Relaxed structures: Ia-3 Mg3P2(110) on Fd-3m MgAl2O4(110)

1 cell of Mg3P2(110) on 2 of MgAl2O4(110), with [1-11] along [1-1-2]; the film is strained by −4.7% and −4.7% in the plane and +3.2% along its normal. The learned potential PET-MAD placed the film on the substrate, for up to three pairs of terminations. DFT then relaxed up to 6 Å on each side of the interface, with the rest of the substrate held and the rest of the film rigid, and the same atoms of each slab alone.

The interface (56 Al, 88 Mg, 112 O and 40 P atoms), relaxed in r2SCAN+rVV10:
296
Lattice="5.7005 8.0617 0 -5.7005 8.0617 0 0 0 56" pbc="T T F"
O -2.004 4.549 7.263
O -2.004 12.611 7.263
O -2.772 9.26 7.469
O 2.929 9.26 7.469
Al -2.694 11.063 7.596
Al 3.006 11.063 7.596
O 1.476 2.97 8.526
Mg -0.223 4.125 8.515
Mg -2.751 5.984 8.462
Mg 2.95 5.984 8.462
O 1.476 11.032 8.526
Mg -0.223 12.187 8.515
O -4.298 7.169 8.671
O 1.402 7.169 8.671
Al -4.129 8.952 8.743
Al 1.571 8.952 8.743
O -1.323 7.204 8.779
O 4.378 7.204 8.779
O -1.491 2.736 8.928
Al -1.535 8.942 8.884
Al 4.166 8.942 8.884
O -1.491 10.797 8.928
O 0.067 0.906 9.803
O 0.066 8.968 9.803
Al 0.059 6.991 9.955
Al 0.059 15.053 9.955
O -2.92 9.212 10.085
O 2.781 9.212 10.085
O -2.838 4.902 10.211
O 2.863 4.902 10.211
O 0.004 5.119 10.183
Al -2.833 11.097 10.23
Al 2.868 11.097 10.23
O 0.004 13.181 10.183
Mg 0.008 1.99 11.467
O 1.563 3.14 11.525
Al 1.419 5.048 11.491
Al -1.414 5.063 11.505
O -4.442 6.924 11.496
O -1.244 6.942 11.516
O 1.259 6.923 11.496
O 4.456 6.942 11.516
Mg 0.008 10.051 11.467
O 1.563 11.202 11.525
Al -1.414 13.125 11.505
Al 1.419 13.11 11.491
O -1.561 3.13 11.577
Mg -2.851 7.974 11.57
Mg 2.849 7.974 11.57
O -1.561 11.191 11.577
O -2.85 4.93 12.779
O 2.85 4.93 12.779
O 0 5.147 12.779
O 0 13.209 12.779
Al 0 7.054 12.932
Al -2.85 11.085 12.932
Al 2.85 11.085 12.932
Al 0 15.116 12.932
O 0 0.899 13.085
O 0 8.961 13.085
O -2.85 9.178 13.085
O 2.85 9.178 13.085
O -1.578 2.915 14.357
O 1.578 2.915 14.357
Mg 0 4.031 14.357
Mg -2.85 6.046 14.357
Mg 2.85 6.046 14.357
O -4.429 7.162 14.357
O -1.272 7.162 14.357
O 1.272 7.162 14.357
O 4.429 7.162 14.357
Al -4.275 9.069 14.357
Al -1.425 9.069 14.357
Al 1.425 9.069 14.357
Al 4.275 9.069 14.357
O -1.578 10.976 14.357
O 1.578 10.976 14.357
Mg 0 12.093 14.357
O 0 0.899 15.629
O 0 8.961 15.629
O -2.85 9.178 15.629
O 2.85 9.178 15.629
Al 0 7.054 15.782
Al -2.85 11.085 15.782
Al 2.85 11.085 15.782
Al 0 15.116 15.782
O -2.85 4.93 15.935
O 2.85 4.93 15.935
O 0 5.147 15.935
O 0 13.209 15.935
Mg 0 2.015 17.207
O -1.578 3.131 17.207
O 1.578 3.131 17.207
Al -1.425 5.039 17.207
Al 1.425 5.039 17.207
O -4.429 6.946 17.207
O -1.272 6.946 17.207
O 1.272 6.946 17.207
O 4.429 6.946 17.207
Mg -2.85 8.062 17.207
Mg 2.85 8.062 17.207
Mg 0 10.077 17.207
O -1.578 11.193 17.207
O 1.578 11.193 17.207
Al -1.425 13.1 17.207
Al 1.425 13.1 17.207
O -2.85 4.93 18.479
O 2.85 4.93 18.479
O 0 5.147 18.479
O 0 13.209 18.479
Al 0 7.054 18.632
Al -2.85 11.085 18.632
Al 2.85 11.085 18.632
Al 0 15.116 18.632
O 0 0.899 18.786
O 0 8.961 18.786
O -2.85 9.178 18.786
O 2.85 9.178 18.786
O -1.578 2.915 20.058
O 1.578 2.915 20.058
Mg 0 4.031 20.058
Mg -2.85 6.046 20.058
Mg 2.85 6.046 20.058
O -4.429 7.162 20.058
O -1.272 7.162 20.058
O 1.272 7.162 20.058
O 4.429 7.162 20.058
Al -4.275 9.069 20.058
Al -1.425 9.069 20.058
Al 1.425 9.069 20.058
Al 4.275 9.069 20.058
O -1.578 10.976 20.058
O 1.578 10.976 20.058
Mg 0 12.093 20.058
O 0 0.899 21.329
O 0 8.961 21.329
O -2.85 9.178 21.329
O 2.85 9.178 21.329
Al 0 7.054 21.483
Al -2.85 11.085 21.483
Al 2.85 11.085 21.483
Al 0 15.116 21.483
O -2.85 4.93 21.636
O 2.85 4.93 21.636
O 0 5.147 21.636
O 0 13.209 21.636
Mg 2.843 7.95 22.822
Mg 0.016 2.054 22.859
O -1.583 3.135 22.89
O 1.58 3.161 22.895
Al -1.431 5.052 22.923
Al 1.42 5.057 22.925
O -4.443 6.934 22.898
O -1.256 6.925 22.908
O 1.236 6.926 22.925
O 4.461 6.935 22.894
Mg -2.848 7.997 22.876
Mg -0.014 10.08 22.92
O -1.572 11.218 22.877
O 1.555 11.206 22.855
Al -1.414 13.115 22.926
Al 1.418 13.117 22.911
O -2.857 4.918 24.207
O 2.847 4.954 24.217
Al 2.795 11.107 24.227
O -0.015 5.09 24.264
O 2.828 9.179 24.31
Al -2.834 11.143 24.262
O 0.013 13.183 24.257
O -2.836 9.251 24.353
Al 0.024 15.057 24.421
O 0.058 1.014 24.511
Al -0.031 6.983 24.463
O -0.026 8.991 24.563
Al 4.233 9.01 25.391
O -1.405 7.226 25.642
O -4.354 7.282 25.627
O 4.298 7.285 25.564
Al -4.15 9.029 25.612
Al -1.533 8.997 25.587
Al 1.507 8.984 25.559
O 1.55 10.831 25.59
O -1.526 11.009 25.636
O -1.625 2.782 25.659
O 1.597 2.866 25.731
O 1.323 7.228 25.698
Mg -0.022 3.896 25.853
Mg -2.915 6.059 25.899
Mg 2.836 6.066 25.916
Mg 0.149 12.097 25.954
O -2.829 9.25 27.003
Al -2.713 11.134 26.995
Al 2.842 11.091 26.995
O 2.169 12.713 27.149
O 2.462 9.269 27.246
O 2.471 4.738 27.473
P -0.73 3.081 28.516
P -0.395 15.015 28.522
Mg 0.896 8.957 28.602
P -0.63 11.032 28.574
Mg 0.826 5.083 28.682
Mg 1.165 13.17 28.712
Mg 3.886 8.845 28.758
Mg -2.234 8.886 28.878
P -0.622 7.024 28.985
Mg -1.937 13.198 29.065
Mg 0.851 2.746 30.714
Mg -2.092 3.289 30.741
P 2.264 9.198 30.701
P 2.091 4.925 30.934
Mg 0.451 15.19 30.852
Mg 0.429 10.97 31.039
Mg -2.046 6.718 31.08
Mg 0.918 7.158 31.069
P -3.396 8.888 31.137
P 1.908 13.054 31.065
P -0.699 2.837 32.832
Mg 3.415 8.904 32.918
Mg -2.034 13.073 32.873
Mg 0.646 4.838 33.148
Mg -1.805 9.15 33.1
P -0.572 7.001 33.154
P -0.604 15.09 33.169
Mg -4.824 9.02 33.382
P -0.489 11.169 33.39
Mg 1.054 13.204 33.414
P 2.258 5.139 35.09
Mg -1.667 3.058 35.199
Mg -2.091 6.811 35.199
Mg 0.91 7.268 35.203
P -3.233 9.017 35.333
P 2.603 9.017 35.331
Mg 4.03 6.917 35.459
Mg 0.91 10.764 35.46
Mg -2.096 11.223 35.466
P 2.264 12.893 35.571
Mg -4.827 9.05 37.246
Mg 1.079 4.85 37.29
P -0.497 6.857 37.271
P -0.585 2.968 37.518
Mg -1.802 8.884 37.541
P -0.581 11.031 37.515
Mg 0.64 13.175 37.489
Mg 3.455 9.145 37.74
Mg -2.04 4.952 37.786
P 5.036 7.14 37.758
P -3.425 9.166 39.46
Mg 0.507 7.08 39.57
Mg 0.93 10.835 39.566
Mg -2.076 11.294 39.569
P 1.932 4.979 39.7
P 2.068 13.043 39.699
Mg 0.501 2.876 39.831
Mg 3.629 6.728 39.827
Mg -4.772 7.187 39.834
P 2.279 8.857 39.939
Mg -2.046 5.019 41.615
P -0.663 10.884 41.637
Mg -2.245 8.883 41.658
P -0.583 6.999 41.881
Mg 3.898 9.148 41.859
Mg 0.637 12.911 41.907
P -0.582 15.062 41.883
P -0.502 3.113 42.13
Mg 1.075 5.114 42.109
Mg 0.881 8.979 42.15
P -3.423 5.135 43.835
Mg 3.589 6.82 43.913
Mg -4.774 7.279 43.908
Mg -1.696 11.152 43.905
P -3.068 9.008 44.069
P 2.453 9.029 44.062
Mg 0.946 2.707 44.16
Mg -2.065 3.15 44.201
Mg -1.628 6.903 44.209
P 2.244 4.851 44.294
P -0.523 14.944 45.95
Mg 0.88 9.107 45.994
Mg 1.053 12.948 46.017
P -0.626 11.052 46.191
P -0.508 2.892 46.26
Mg 0.706 5.066 46.318
Mg 3.839 8.871 46.296
P -0.601 7.137 46.53
Mg -2.266 9.13 46.518
Mg -2.059 13.052 46.582
Mg -2.25 3.37 47.941
Mg -5.037 7.285 48.085
Mg 1.225 2.761 48.199
P 2.308 9.279 48.275
Mg -2.18 6.748 48.408
Mg 1.265 7.138 48.379
Mg 0.499 10.985 48.398
P 2.142 4.95 48.519
P 1.774 13.096 48.519
P -3.301 8.852 48.805

The strained slab of Ia-3 Mg3P2(110) alone (60 Mg and 40 P atoms), relaxed in r2SCAN+rVV10:
100
Lattice="5.7005 8.0617 0 -5.7005 8.0617 0 0 0 33.6" pbc="T T F"
P -0.354 14.901 6.581
P -0.572 2.973 6.831
Mg 1.085 12.968 6.85
Mg 0.777 9.082 6.854
P -0.591 11.088 6.87
Mg 0.346 5.112 7.085
P -0.772 7.218 7.123
Mg 4.232 8.852 7.096
Mg -2.184 9.264 7.349
Mg -1.838 13.169 7.438
P 2.345 9.148 8.792
Mg 0.86 2.756 8.91
Mg -2.029 3.27 8.87
Mg 0.496 15.144 8.965
P 2.026 4.998 9.085
Mg 0.884 7.231 9.248
P 1.961 13.044 9.195
Mg -2.073 6.764 9.27
Mg 0.512 10.952 9.25
P -3.443 8.884 9.43
Mg -2.061 13.088 11.046
P -0.721 2.853 11.054
Mg 3.429 8.906 11.083
Mg 0.615 4.849 11.344
P -0.573 7.022 11.328
Mg -1.813 9.163 11.32
P -0.603 15.08 11.307
Mg -4.865 9.034 11.602
P -0.493 11.185 11.559
Mg 1.069 13.208 11.565
P 2.253 5.144 13.263
Mg -1.671 3.063 13.372
Mg -2.096 6.817 13.372
Mg 0.905 7.274 13.376
P -3.237 9.023 13.506
P 2.598 9.023 13.504
Mg 4.026 6.922 13.632
Mg 0.905 10.77 13.633
Mg -2.101 11.229 13.64
P 2.259 12.899 13.744
P -0.502 6.862 15.445
Mg -4.832 9.056 15.419
Mg 1.074 4.856 15.463
P -0.59 2.974 15.692
Mg -1.807 8.889 15.714
P -0.586 11.037 15.688
Mg 0.635 13.181 15.662
P 5.031 7.146 15.932
Mg 3.45 9.151 15.913
Mg -2.045 4.958 15.96
P -3.43 9.172 17.633
Mg 0.503 7.086 17.743
Mg 0.925 10.841 17.74
Mg -2.081 11.3 17.742
P 1.927 4.985 17.873
P 2.063 13.049 17.872
Mg 0.497 2.882 18.005
Mg 3.625 6.733 18
Mg -4.777 7.193 18.007
P 2.274 8.863 18.113
Mg -2.051 5.025 19.789
Mg -2.249 8.889 19.831
P -0.667 10.89 19.81
Mg 3.893 9.154 20.033
P -0.588 7.005 20.055
Mg 0.632 12.917 20.081
P -0.586 15.067 20.057
P -0.506 3.119 20.303
Mg 1.07 5.12 20.282
Mg 0.876 8.985 20.324
P -3.427 5.14 22.008
Mg 3.585 6.825 22.087
Mg -4.779 7.285 22.081
Mg -1.701 11.157 22.079
P -3.073 9.014 22.242
P 2.448 9.034 22.235
Mg 0.941 2.713 22.334
Mg -2.07 3.155 22.374
Mg -1.633 6.909 22.383
P 2.24 4.857 22.467
P -0.528 14.949 24.123
Mg 0.875 9.112 24.167
Mg 1.048 12.954 24.19
P -0.513 2.898 24.434
P -0.631 11.057 24.365
Mg 0.702 5.072 24.491
Mg 3.834 8.877 24.47
P -0.605 7.142 24.703
Mg -2.271 9.136 24.691
Mg -2.064 13.058 24.756
Mg -2.254 3.376 26.114
Mg -5.042 7.291 26.259
Mg 1.22 2.767 26.372
P 2.303 9.284 26.448
Mg -2.185 6.754 26.581
Mg 1.261 7.144 26.552
Mg 0.495 10.991 26.571
P 2.137 4.956 26.692
P 1.769 13.102 26.692
P -3.306 8.858 26.978

The interface (56 Al, 88 Mg, 112 O and 40 P atoms), relaxed in r2SCAN+rVV10:
296
Lattice="5.7005 8.0617 0 -5.7005 8.0617 0 0 0 56" pbc="T T F"
O -2.004 4.549 7.283
O -2.004 12.611 7.283
O -2.772 9.26 7.488
O 2.929 9.26 7.488
Al -2.694 11.063 7.616
Al 3.006 11.063 7.616
O 1.476 2.97 8.546
Mg -0.223 4.125 8.534
Mg -2.751 5.984 8.481
Mg 2.95 5.984 8.481
O 1.476 11.032 8.546
Mg -0.223 12.187 8.534
O -4.298 7.169 8.691
O 1.402 7.169 8.691
O -1.323 7.204 8.799
O 4.378 7.204 8.799
Al -4.129 8.952 8.762
Al 1.571 8.952 8.762
O -1.491 2.736 8.947
Al -1.535 8.942 8.904
Al 4.166 8.942 8.904
O -1.491 10.797 8.947
O 0.067 0.906 9.822
O 0.066 8.968 9.822
Al 0.059 6.991 9.975
Al 0.059 15.053 9.975
O -2.92 9.212 10.105
O 2.781 9.212 10.105
O -2.838 4.902 10.23
O 2.863 4.902 10.23
O 0.004 5.119 10.203
Al -2.833 11.097 10.249
Al 2.868 11.097 10.249
O 0.004 13.181 10.203
Mg 0.008 1.99 11.486
O 1.563 3.14 11.544
Al 1.419 5.048 11.51
Al -1.414 5.063 11.524
O -4.442 6.924 11.515
O -1.244 6.942 11.535
O 1.259 6.923 11.515
O 4.456 6.942 11.535
Mg 0.008 10.051 11.486
O 1.563 11.202 11.544
Al -1.414 13.125 11.524
Al 1.419 13.11 11.51
O -1.561 3.13 11.596
Mg -2.851 7.974 11.59
Mg 2.849 7.974 11.59
O -1.561 11.191 11.596
O -2.85 4.93 12.798
O 2.85 4.93 12.798
O 0 5.147 12.798
O 0 13.209 12.798
Al 0 7.054 12.951
Al -2.85 11.085 12.951
Al 2.85 11.085 12.951
Al 0 15.116 12.951
O 0 0.899 13.104
O 0 8.961 13.104
O -2.85 9.178 13.104
O 2.85 9.178 13.104
O -1.578 2.915 14.376
O 1.578 2.915 14.376
Mg 0 4.031 14.376
Mg -2.85 6.046 14.376
Mg 2.85 6.046 14.376
O -4.429 7.162 14.376
O -1.272 7.162 14.376
O 1.272 7.162 14.376
O 4.429 7.162 14.376
Al -4.275 9.069 14.376
Al -1.425 9.069 14.376
Al 1.425 9.069 14.376
Al 4.275 9.069 14.376
O -1.578 10.976 14.376
O 1.578 10.976 14.376
Mg 0 12.093 14.376
O 0 0.899 15.648
O 0 8.961 15.648
O -2.85 9.178 15.648
O 2.85 9.178 15.648
Al 0 7.054 15.801
Al -2.85 11.085 15.801
Al 2.85 11.085 15.801
Al 0 15.116 15.801
O -2.85 4.93 15.955
O 2.85 4.93 15.955
O 0 5.147 15.955
O 0 13.209 15.955
Mg 0 2.015 17.227
O -1.578 3.131 17.227
O 1.578 3.131 17.227
Al -1.425 5.039 17.227
Al 1.425 5.039 17.227
O -4.429 6.946 17.227
O -1.272 6.946 17.227
O 1.272 6.946 17.227
O 4.429 6.946 17.227
Mg -2.85 8.062 17.227
Mg 2.85 8.062 17.227
Mg 0 10.077 17.227
O -1.578 11.193 17.227
O 1.578 11.193 17.227
Al -1.425 13.1 17.227
Al 1.425 13.1 17.227
O -2.85 4.93 18.498
O 2.85 4.93 18.498
O 0 5.147 18.498
O 0 13.209 18.498
Al 0 7.054 18.652
Al -2.85 11.085 18.652
Al 2.85 11.085 18.652
Al 0 15.116 18.652
O 0 0.899 18.805
O 0 8.961 18.805
O -2.85 9.178 18.805
O 2.85 9.178 18.805
O -1.578 2.915 20.077
O 1.578 2.915 20.077
Mg 0 4.031 20.077
Mg -2.85 6.046 20.077
Mg 2.85 6.046 20.077
O -4.429 7.162 20.077
O -1.272 7.162 20.077
O 1.272 7.162 20.077
O 4.429 7.162 20.077
Al -4.275 9.069 20.077
Al -1.425 9.069 20.077
Al 1.425 9.069 20.077
Al 4.275 9.069 20.077
O -1.578 10.976 20.077
O 1.578 10.976 20.077
Mg 0 12.093 20.077
O 0 0.899 21.349
O 0 8.961 21.349
O -2.85 9.178 21.349
O 2.85 9.178 21.349
Al 0 7.054 21.502
Al -2.85 11.085 21.502
Al 2.85 11.085 21.502
Al 0 15.116 21.502
O -2.85 4.93 21.655
O 2.85 4.93 21.655
O 0 5.147 21.655
O 0 13.209 21.655
Mg 0.015 2.054 22.893
O -1.579 3.146 22.911
O 1.577 3.152 22.897
Al 1.421 5.052 22.942
O -4.448 6.925 22.927
O -1.242 6.927 22.908
O 1.249 6.93 22.916
O 4.452 6.939 22.937
Mg -2.845 7.973 22.875
Mg 2.84 7.982 22.877
Mg -0.008 10.083 22.931
O -1.571 11.209 22.883
O 1.564 11.213 22.908
Al -1.424 13.112 22.936
Al 1.421 13.118 22.935
Al -1.411 5.054 22.954
O -2.851 4.941 24.239
O 2.854 4.933 24.207
O 0.015 5.093 24.293
O -2.85 9.212 24.345
Al -2.855 11.11 24.261
Al 2.833 11.148 24.28
O -0.004 13.184 24.284
O 2.85 9.243 24.367
O 0.07 0.962 24.511
Al 0.008 6.987 24.456
Al 0.017 15.065 24.464
O 0.015 9.042 24.597
Al 4.266 9.056 25.43
O -1.402 7.213 25.572
O 1.382 7.26 25.616
Al -4.136 8.993 25.628
Al -1.522 8.972 25.569
Al 1.529 9.015 25.619
O -1.537 10.915 25.597
O -1.534 2.84 25.695
O 1.589 2.808 25.736
O -4.365 7.24 25.699
O 4.326 7.328 25.68
O 1.618 10.944 25.719
Mg -2.885 6.053 25.937
Mg 2.842 6.076 25.853
Mg 0.02 12.016 25.889
Mg 0.116 4.031 26.061
O -2.801 9.194 27.008
Al -2.698 11.076 26.973
Al 2.972 11.085 27.061
O 2.677 4.715 27.233
O 2.536 9.277 27.258
O -3.161 4.709 27.495
P -0.268 6.988 28.493
P -0.605 2.927 28.579
P -0.645 11.022 28.571
Mg 3.96 8.757 28.69
Mg 0.981 9.066 28.717
Mg -2.089 8.639 28.827
Mg -1.719 5.158 28.945
Mg 3.588 5.167 28.856
Mg 1.046 12.886 28.899
P -0.293 14.933 29.009
Mg 1.012 2.98 30.622
P 2.404 8.83 30.747
Mg 0.785 6.776 30.754
P -3.23 4.949 30.987
Mg -4.438 7.125 30.961
Mg 3.705 10.873 30.95
P 2.529 4.913 31.08
P -3.084 9.15 31.126
Mg -1.455 11.108 31.126
Mg 3.991 6.94 31.262
P -0.384 3.074 32.871
Mg -1.708 5.225 33.023
Mg 0.984 12.836 33.047
Mg 1.43 9.069 33.051
P -0.001 6.961 33.185
P -0.126 15.062 33.184
Mg 1.4 4.827 33.327
Mg -1.699 8.715 33.262
Mg -4.673 9.207 33.279
P -0.353 10.844 33.391
Mg -1.525 2.809 35.128
P -3.101 4.816 35.109
Mg 3.97 7.01 35.084
Mg -1.964 11.135 35.327
Mg -4.406 6.843 35.379
P -3.185 8.99 35.353
P 2.511 8.989 35.356
P 2.432 5.1 35.596
Mg 0.851 7.105 35.578
Mg 1.056 10.973 35.624
P -0.329 15.187 37.298
Mg -2.096 5.04 37.408
Mg -1.674 8.795 37.404
Mg -4.68 9.254 37.407
P -0.671 2.939 37.538
P -0.536 11.002 37.537
Mg 1.026 4.687 37.665
Mg 3.598 8.897 37.669
Mg -1.675 13.208 37.672
P -0.325 6.817 37.777
P -3.267 8.843 39.475
Mg 1.051 11.04 39.453
Mg 0.852 14.905 39.496
P -3.187 4.959 39.719
P 2.515 4.959 39.721
Mg 1.294 7.108 39.697
Mg -1.967 10.87 39.745
Mg -1.528 3.074 39.947
Mg -1.723 6.939 39.988
P 2.595 9.134 39.968
P -0.346 11.16 41.664
Mg 1.006 4.771 41.773
Mg -4.27 9.079 41.774
Mg -1.694 13.289 41.777
P -0.136 6.976 41.907
P -0.001 15.038 41.905
Mg 4.007 8.724 42.034
Mg 1 9.183 42.041
Mg 1.427 12.938 42.033
P -0.34 2.791 42.145
Mg -1.73 7.01 43.821
P 2.61 4.825 43.853
Mg -1.525 10.871 43.864
Mg -1.978 3.1 44.049
Mg 1.297 6.849 44.08
P -3.193 8.998 44.096
P 2.532 8.993 44.075
Mg 1.045 2.92 44.349
P -3.288 5.11 44.328
Mg -4.847 7.1 44.309
P -0.33 7.138 45.98
Mg 4.005 8.788 46.145
Mg 1.045 9.243 46.135
Mg -2.058 13.12 46.145
P -0.606 11.032 46.212
P -0.566 2.956 46.299
Mg -2.088 8.937 46.437
Mg -1.716 5.192 46.474
Mg 1.102 12.754 46.508
P -0.244 14.928 46.585
Mg 1.263 2.855 47.941
Mg 0.939 6.745 48.038
Mg -4.054 7.161 48.29
P 2.349 8.795 48.274
Mg 3.455 10.905 48.316
P 2.527 4.929 48.509
P -3.143 4.987 48.541
Mg 3.895 6.934 48.529
Mg -1.526 11.105 48.536
P -2.96 9.184 48.797

The strained slab of Ia-3 Mg3P2(110) alone (60 Mg and 40 P atoms), relaxed in r2SCAN+rVV10:
100
Lattice="5.7005 8.0617 0 -5.7005 8.0617 0 0 0 33.6" pbc="T T F"
P -0.202 7.134 6.584
P -0.465 2.987 6.875
P -0.833 10.965 6.863
Mg 4.354 8.86 7.03
Mg 0.905 9.252 7.001
Mg -2.132 13.077 6.985
P -0.3 14.78 7.121
Mg -1.396 5.176 7.197
Mg -1.944 8.708 7.302
Mg 0.84 12.63 7.446
Mg 1.038 2.945 8.827
Mg 0.826 6.857 8.889
P 2.491 8.86 8.87
Mg -1.9 2.868 9.079
P -3.123 5.038 9.136
Mg -4.468 7.133 9.108
P 2.479 4.943 9.211
Mg 3.984 6.888 9.407
Mg -1.535 11.116 9.38
P -3.112 9.118 9.452
P -0.37 3.084 11.111
Mg -1.66 5.234 11.245
Mg 1.476 9.095 11.204
Mg 1.032 12.845 11.212
P 0.041 6.986 11.342
P -0.149 15.036 11.351
Mg 1.41 4.838 11.503
Mg -1.672 8.71 11.507
Mg -4.707 9.186 11.502
P -0.327 10.86 11.579
Mg -1.523 2.819 13.314
P -3.099 4.826 13.295
Mg 3.972 7.02 13.27
P -3.183 9 13.539
P 2.513 8.999 13.542
Mg -1.962 11.145 13.513
Mg -4.404 6.853 13.565
P 2.434 5.11 13.782
Mg 0.853 7.115 13.764
Mg 1.058 10.983 13.81
P -0.327 15.197 15.484
Mg -2.095 5.05 15.594
Mg -1.672 8.805 15.59
Mg -4.678 9.264 15.593
P -0.67 2.949 15.724
P -0.534 11.012 15.723
Mg 1.027 4.697 15.851
Mg 3.6 8.907 15.855
Mg -1.673 13.218 15.857
P -0.323 6.827 15.963
Mg 1.053 11.05 17.639
Mg -4.847 6.853 17.682
P -3.265 8.853 17.66
P -3.185 4.968 17.905
P 2.517 4.969 17.907
Mg 1.296 7.118 17.883
Mg -1.965 10.88 17.931
Mg -1.527 3.084 18.132
Mg -1.721 6.949 18.174
P 2.597 9.144 18.153
P -0.344 11.17 19.85
Mg 1.008 4.781 19.959
Mg -4.268 9.089 19.959
Mg -1.692 13.299 19.963
P -0.134 6.986 20.093
P 0.001 15.048 20.091
Mg 4.008 8.733 20.22
Mg 1.002 9.193 20.227
Mg 1.429 12.947 20.219
P -0.338 2.801 20.331
P 2.611 4.835 22.038
Mg -1.728 7.02 22.006
Mg -1.523 10.881 22.05
Mg -1.977 3.11 22.235
Mg 1.299 6.859 22.266
P -3.191 9.007 22.282
P 2.534 9.003 22.261
Mg 1.047 2.93 22.535
P -3.286 5.12 22.514
Mg -4.845 7.11 22.495
P -0.329 7.148 24.165
Mg 4.007 8.798 24.331
Mg 1.047 9.253 24.321
Mg -2.056 13.13 24.331
P -0.604 11.042 24.398
P -0.565 2.966 24.485
Mg -2.087 8.947 24.623
Mg -1.714 5.202 24.66
Mg 1.104 12.764 24.694
P -0.242 14.938 24.771
Mg 1.265 2.864 26.126
Mg 0.941 6.755 26.224
Mg -4.052 7.171 26.476
P 2.351 8.805 26.46
Mg 3.457 10.915 26.502
P 2.529 4.939 26.695
P -3.142 4.997 26.727
Mg 3.897 6.944 26.715
Mg -1.524 11.115 26.722
P -2.958 9.194 26.983
